Relaxed structures from a DFT study of interstitial H in a stack of orthorhombic Hf0.5Zr0.5O2 between W(001) electrodes with 6.0 more O per nm²

They can include metastable forms and reference structures, such as a clean host or a free molecule. Learned potentials proposed many of the starting structures, and made any amorphous part.

A periodic cell (HHf30O136W78Zr30), relaxed in HSE06:
275
Lattice="11.3919 0 0 0.3881 11.6729 0 0.3466 0.543 26.3883" pbc="T T T"
W 9.299 4.947 0.008
W 6.719 6.88 0.046
W 11.183 7.618 0
W 4.103 8.744 0.044
W 8.514 9.456 0.02
W 9.969 0.422 0.15
W 3 1.535 0.108
W 0.448 3.203 0.086
W 2.294 5.93 0.083
W 7.056 4.582 1.546
W 6.312 9.147 1.549
W 7.762 0.083 1.586
W 0.761 0.948 1.584
W 5.21 1.987 1.569
W 9.584 2.706 1.606
W 2.646 3.757 1.589
W 11.428 5.418 1.609
W 4.476 6.481 1.576
W 8.927 7.211 1.579
W 1.916 8.21 1.553
W 10.715 9.874 1.568
W 3.769 10.964 1.577
W 9.969 0.519 3.211
W 3.011 1.476 3.202
W 7.409 2.344 3.175
W 0.418 3.216 3.216
W 4.849 4.168 3.164
W 9.24 5.005 3.178
W 2.259 5.943 3.187
W 6.694 6.847 3.155
W 11.089 7.705 3.177
W 4.125 8.666 3.167
W 8.538 9.517 3.167
W 1.55 10.428 3.172
W 5.967 11.356 3.163
W 4.473 6.392 4.639
W 0.801 0.996 4.713
W 5.226 1.903 4.722
W 9.608 2.776 4.738
W 2.632 3.693 4.676
W 7.039 4.571 4.701
W 11.429 5.471 4.723
W 8.875 7.272 4.688
W 1.905 8.185 4.667
W 6.331 9.085 4.675
W 10.736 9.977 4.695
W 3.778 10.894 4.666
W 8.165 11.767 4.749
W 9.956 0.597 6.333
W 3.037 1.405 6.324
W 7.386 2.338 6.33
W 4.823 4.149 6.312
W 9.217 5.012 6.301
W 2.251 5.925 6.283
W 6.643 6.807 6.26
W 11.065 7.736 6.267
W 4.107 8.617 6.294
W 8.589 9.554 6.31
W 1.6 10.43 6.281
W 5.99 11.273 6.314
W 0.425 3.263 6.374
W 4.427 6.409 7.638
W 2.647 3.673 7.695
W 3.808 10.823 7.721
W 0.767 0.969 7.795
W 8.757 7.204 7.8
W 1.708 8.001 7.792
W 6.388 9.061 7.766
W 10.843 10.099 7.787
W 5.415 1.797 7.91
W 7.12 4.63 7.901
W 9.621 2.854 7.964
W 11.31 5.766 7.98
W 8.289 11.604 8.132
O 6.277 0.814 9.319
O 8.34 3.824 9.345
O 9.877 6.434 9.307
O 11.82 11.42 9.332
O 8.934 1.092 9.514
O 1.644 1.781 9.476
O 2.741 4.251 9.509
O 4.244 6.663 9.535
O 7.745 7.855 9.473
O 10.639 9.072 9.482
O 5.518 9.304 9.494
O 3.342 10.681 9.587
O 10.642 3.066 9.841
O 6.346 5.227 9.75
O 1.793 8.152 9.764
O 4.857 2.852 9.856
O 0.627 5.589 9.931
O 8.274 10.503 9.931
Zr 3.701 8.514 10.376
Zr 8.116 5.931 10.465
Zr 1.061 3.684 10.601
Zr 4.436 4.865 10.582
Zr 11.354 7.459 10.625
Zr 10.211 10.807 10.56
Zr 2.133 11.874 10.748
Zr 8.917 2.504 10.944
Zr 7.042 9.186 10.927
Zr 5.287 1.343 11.065
O 6.255 11.155 11.846
O 7.105 1.951 11.872
O 8.282 4.374 11.93
O 9.806 6.548 11.894
O 3.698 6.688 11.889
O 5.197 8.789 11.926
O 2.796 9.639 11.937
O 0.656 11.253 11.947
O 3.458 0.557 11.961
O 1.264 1.965 12.004
O 2.883 4.128 11.968
O 10.691 9.101 11.956
O 7.296 7.296 12.053
O 9.232 0.423 12.204
O 0.468 4.693 12.448
O 5.603 5.06 12.392
O 1.122 7.423 12.48
O 10.074 2.754 12.608
O 8.196 9.729 12.56
O 4.883 2.479 12.753
Hf 2.148 5.79 13.145
Hf 5.353 7.004 13.14
Hf 4.526 10.432 13.052
Hf 9.98 4.749 13.22
Hf 9.208 8.085 13.221
Hf 1.102 9.437 13.244
Hf 7.843 11.7 13.19
Hf 11.081 1.107 13.312
Hf 2.906 2.417 13.273
Hf 6.62 3.535 13.279
O 2.891 10.606 14.241
O 7.243 1.746 14.425
O 3.68 6.542 14.439
O 5.065 8.828 14.414
O 11.796 11.021 14.408
O 6.031 11.249 14.368
O 1.24 1.807 14.533
O 2.75 4.043 14.529
O 8.165 4.252 14.484
O 9.649 6.388 14.474
O 10.613 8.802 14.502
O 6.107 6.115 14.9
O 7.846 8.132 14.893
O 9.891 1.152 15.022
O 3.669 1.388 15.007
O 10.603 3.809 15.031
O 1.01 5.808 14.963
O 1.667 8.469 15.044
O 8.487 10.815 14.956
O 5.527 3.515 15.09
Zr 5.57 1.464 15.727
Zr 6.786 9.691 15.689
Zr 8.884 2.709 15.769
Zr 1.061 3.785 15.823
Zr 4.377 5.037 15.785
Zr 7.957 6.125 15.758
Zr 11.346 7.311 15.783
Zr 3.528 8.478 15.825
Zr 10.341 10.753 15.802
Zr 2.491 11.927 15.841
H 4.099 10.532 16.125
O 7.351 1.938 17.005
O 8.239 4.448 17.03
O 9.777 6.61 17.017
O 3.77 6.793 17.026
O 5.401 8.827 17.034
O 10.683 9.09 17.034
O 0.84 11.264 16.968
O 6.229 11.441 16.959
O 1.368 2.115 17.071
O 2.882 4.303 17.104
O 8.039 9.736 17.43
O 4.909 2.41 17.53
O 10.065 2.743 17.53
O 0.435 4.793 17.545
O 5.58 5.083 17.511
O 7.365 7.077 17.534
O 1.077 7.371 17.563
O 2.857 9.362 17.597
O 9.803 11.782 17.557
O 3.073 0.431 17.685
Hf 4.586 10.466 18.188
Hf 11.149 1.16 18.277
Hf 6.625 3.495 18.272
Hf 9.917 4.751 18.299
Hf 5.464 7.062 18.323
Hf 9.04 8.16 18.278
Hf 0.951 9.402 18.289
Hf 7.881 11.739 18.254
Hf 3.03 2.437 18.369
Hf 2.129 5.828 18.378
O 7.246 1.746 19.546
O 0.685 11.079 19.506
O 6.105 11.224 19.487
O 1.235 1.875 19.646
O 8.158 4.218 19.565
O 9.64 6.42 19.575
O 3.683 6.526 19.618
O 5.154 8.747 19.555
O 10.569 8.906 19.556
O 2.69 4.059 19.691
O 9.964 1.177 20.02
O 5.44 3.507 19.982
O 10.618 3.816 20.031
O 7.877 8.171 20.023
O 1.627 8.455 20.023
O 3.432 10.487 20.025
O 8.532 10.794 19.992
O 3.696 1.47 20.114
O 0.974 5.823 20.116
O 6.117 6.12 20.068
Zr 5.594 1.444 20.797
Zr 8.921 2.705 20.835
Zr 11.302 7.389 20.833
Zr 3.482 8.493 20.841
Zr 6.833 9.717 20.837
Zr 10.389 10.818 20.765
Zr 2.432 12.002 20.836
Zr 4.416 4.976 20.912
Zr 7.96 6.162 20.871
Zr 1.009 3.791 20.983
O 0.829 11.245 22.024
O 8.259 4.478 22.138
O 5.31 8.984 22.125
O 10.671 9.194 22.117
O 6.224 11.476 22.066
O 7.419 1.957 22.178
O 9.811 6.655 22.159
O 3.75 6.828 22.228
O 1.401 2.096 22.295
O 2.914 4.309 22.33
O 4.996 2.565 22.439
O 10.277 2.887 22.435
O 5.716 5.156 22.506
O 1.172 7.576 22.48
O 8.105 9.825 22.522
O 9.819 11.955 22.474
O 0.482 4.979 22.642
O 7.373 7.259 22.583
O 2.856 9.534 22.55
O 3.614 12.094 22.596
Hf 11.097 1.152 23.224
Hf 0.944 9.56 23.31
Hf 3.227 2.366 23.375
Hf 6.665 3.535 23.373
Hf 9.938 4.806 23.372
Hf 2.128 6.048 23.351
Hf 5.518 7.091 23.373
Hf 9.112 8.232 23.434
Hf 4.599 10.467 23.422
Hf 7.896 11.766 23.379
O 10.827 8.762 24.627
O 6.23 11.046 24.584
O 0.951 11.287 24.576
O 8.292 3.858 24.696
O 9.348 6.356 24.662
O 4.999 8.618 24.663
O 5.229 3.801 24.772
O 3.616 5.924 24.842
O 9.064 10.996 24.849
O 4.135 1.322 24.934
O 6.989 1.639 24.88
O 10.244 1.769 24.889
O 2.079 2.957 25.022
O 6.308 6.23 25.044
O 1.431 7.183 25.035
O 11.017 4.518 25.107
O 7.956 8.604 25.09
O 3.27 10.3 25.075
W 5.201 4.861 26.314
W 6.276 12.047 26.277
W 7.767 2.878 26.361
W 1.908 10.914 26.385
